Relaxed structures: SnAt2

Sheets with different numbers of (0001) layers were taken from layered SnAt2, stacked as in the bulk. Each sheet stands free in vacuum, and its atoms and in-plane lattice relaxed.

SnAt2 (P63mc), relaxed in rVV10:
{"group": "P6_3mc", "cell": {"a": 4.599, "c": 14.334}, "sites": [["At", "2a", 0, 0, 0.1388], ["At", "2b", "1/3", "2/3", 0.3619], ["Sn", "2b", "1/3", "2/3", 0.0002]]}

A sheet of SnAt2 (P63mc), 1 layer, relaxed in r2SCAN+rVV10:
3
Lattice="4.535 0 0 -2.2675 3.9275 0 0 0 16.9694" pbc="T T F"
At 0 2.618 6.537
Sn 2.268 1.309 8.485
At 0 0 10.432

A sheet of SnAt2 (P63mc), 1 layer, relaxed in rVV10:
3
Lattice="4.5842 0 0 -2.2921 3.97 0 0 0 16.9694" pbc="T T F"
At 0 2.647 6.493
Sn 2.292 1.323 8.485
At 0 0 10.476

A sheet of SnAt2 (P63mc), 2 layers, relaxed in r2SCAN+rVV10:
6
Lattice="4.5324 0 0 -2.2662 3.9252 0 0 0 24.1354" pbc="T T F"
At 0 2.617 6.5
Sn 2.266 1.308 8.445
At 0 0 10.395
At 2.266 1.308 13.737
Sn 0 2.617 15.689
At 0 0 17.64

A sheet of SnAt2 (P63mc), 2 layers, relaxed in rVV10:
6
Lattice="4.5888 0 0 -2.2944 3.974 0 0 0 24.1354" pbc="T T F"
At 0 2.649 6.483
Sn 2.294 1.325 8.472
At 0 0 10.459
At 2.294 1.325 13.677
Sn 0 2.649 15.664
At 0 0 17.652

A sheet of SnAt2 (P63mc), 3 layers, relaxed in r2SCAN+rVV10:
9
Lattice="4.5331 0 0 -2.2666 3.9258 0 0 0 31.3013" pbc="T T F"
At 0 2.617 6.472
Sn 2.267 1.309 8.419
At 0 0 10.37
At 2.267 1.309 13.702
Sn 0 2.617 15.65
At 0 0 17.6
At 0 2.617 20.932
Sn 2.267 1.309 22.882
At 0 0 24.829

A sheet of SnAt2 (P63mc), 3 layers, relaxed in rVV10:
9
Lattice="4.5915 0 0 -2.2958 3.9764 0 0 0 31.3013" pbc="T T F"
At 0 2.651 6.486
Sn 2.296 1.325 8.473
At 0 0 10.459
At 2.296 1.325 13.663
Sn 0 2.651 15.651
At 0 0 17.638
At 0 2.651 20.843
Sn 2.296 1.325 22.828
At 0 0 24.815
